Relaxed crystal structures

Fe2Co3P (P-3m1), relaxed in r2SCAN:
{"group": "P-3m1", "cell": {"a": 3.972, "c": 4.895}, "sites": [["P", "1a", 0, 0, 0], ["Co", "2d", "1/3", "2/3", 0.1587], ["Fe", "2d", "1/3", "2/3", 0.6622], ["Co", "1b", 0, 0, 0.5]]}

CoFeN (P4mm), relaxed in r2SCAN:
{"group": "P4mm", "cell": {"a": 2.827, "c": 3.694}, "sites": [["Co", "1a", 0, 0, 0], ["Fe", "1b", 0.5, 0.5, 0.4371], ["N", "1a", 0, 0, 0.514]]}

HfFe2Co3 (P-3m1), relaxed in r2SCAN:
{"group": "P-3m1", "cell": {"a": 4.177, "c": 5.139}, "sites": [["Hf", "1a", 0, 0, 0], ["Co", "2d", "1/3", "2/3", 0.1902], ["Fe", "2d", "1/3", "2/3", 0.6592], ["Co", "1b", 0, 0, 0.5]]}
